Relaxed crystal structures

TaAsO4 (Pnna), relaxed in HSE06:
{"group": "Pnna", "cell": {"a": 5.446, "b": 11.706, "c": 5.02}, "sites": [["As", "4c", 0.25, 0, 0.1475], ["Ta", "4d", 0.6254, 0.25, 0.25], ["O", "8e", 0.0873, 0.0894, 0.9137], ["O", "8e", 0.1479, 0.7013, 0.0076]]}

NbAsO4 (Pnna), relaxed in HSE06:
{"group": "Pnna", "cell": {"a": 5.455, "b": 11.716, "c": 5.038}, "sites": [["As", "4c", 0.25, 0, 0.1452], ["Nb", "4d", 0.639, 0.25, 0.25], ["O", "8e", 0.087, 0.0895, 0.914], ["O", "8e", 0.1507, 0.7019, 0.0071]]}

LaTaO4 (P4/nbm), relaxed in HSE06:
{"group": "P4/nbm", "origin": 2, "cell": {"a": 5.651, "c": 5.211}, "sites": [["La", "2a", 0.25, 0.25, 0], ["Ta", "2d", 0.75, 0.25, 0.5], ["O", "8m", 0.0707, 0.9293, 0.2681]]}
